LiLuRuH6 (F-43m)

LiLuRuH6 was built from NaLuRuH6 (F-43m; itself a constructed crystal) by replacing Na by Li.

How was it computed?
We optimised the atoms and lattice with plane-wave r2SCAN in our DFT code, keeping the symmetry. We then ran the hybrid HSE06 (our DFT code) on the result. For comparison we relaxed it with PBEsol (our DFT code).

Computing times, on virtual CPUs of a shared AMD EPYC server
Method | k-points | One run
r2SCAN (our DFT code) | 6×6×6 | 18 s on 1 CPU
PBEsol (our DFT code) | 6×6×6 | 13 s on 1 CPU
r2SCAN+D3(BJ)-ATM (our DFT code) | 6×6×6 | 7.8 s on 1 CPU
HSE06 (our DFT code) | 4×4×4 | 29 s on 1 CPU
HSEsol+SOC (our DFT code) | 4×4×4 | 94 s on 2 CPUs
HSE06+BSE (VASP) | 7×7×7 | not given
PBEsol+DMFT (w2dynamics) | 16×16×16 | not given
One run is the wall time to compute the 9-atom cell from scratch, at fixed geometry with those k-points, plus any analysis of its bands, orbitals and charges, which differs between methods. The time of a method with +BSE in its name includes its semilocal bands and screening, but not the run whose gap it borrows. DMFT's k-points and times are for primitive cells, which can have fewer atoms, and one run covers its bands and all the iterations of its loop.

What does the calculation predict?
Property | Method and value
Band gap (eV) | r2SCAN gives 3.11, HSE06 gives 4.14, PBEsol gives 2.61
Formation energy (eV/atom) | r2SCAN gives −0.610, PBEsol gives −0.589
Volume per atom (Å³) | r2SCAN gives 8.45, PBEsol gives 8.21
Mean static permittivity | r2SCAN gives 13.2, PBEsol gives 12.8
Bulk modulus (GPa) | PBEsol gives 80
Harmonic-mean electron mass (m_e) | r2SCAN gives 0.653, PBEsol gives 0.632

In r2SCAN the gap is nearly direct; the valence edge is mainly Ru d. Local-orbital vdW-DF2 in the program SIESTA disagrees on the volume per atom, giving 9.09 Å³. Dynamical mean-field theory (PBEsol+DMFT in w2dynamics; U = 4.7 eV and J = 0.62 eV on Ru d; no 4f states) describes the paramagnet at 600 K. Such results depend on U and J, and a gap is typically 0.6 eV off. The paramagnet is an insulator, whose states are 81% Ru d just below the gap and 45% just above. It has a gap of about 2.9 eV and no large unscreened d moment.

What is known of its stability?
At 0 K, r2SCAN finds no imaginary vibration at the zone centre, though the machine-learned potential PET-OMAD-S finds it unstable, with imaginary vibration in a supercell of 72 atoms (down to 269i cm⁻¹).

Where are the atoms?
The crystal is cubic (F-43m). Its primitive cell in POSCAR format:
LiLuRuH6
1.0
-2.3773 3.3621 2.3773
0 0 4.7547
2.3773 3.3621 2.3773
H Li Ru Lu
6 1 1 1
Direct
0.0005 0.4995 0.4995
0.0005 0.0005 0.4995
0.4995 0.0005 0.0005
0.4995 0.4995 0.0005
0.4995 0.0005 0.4995
0.0005 0.4995 0.0005
0 0 0
0.75 0.75 0.75
0.5 0.5 0.5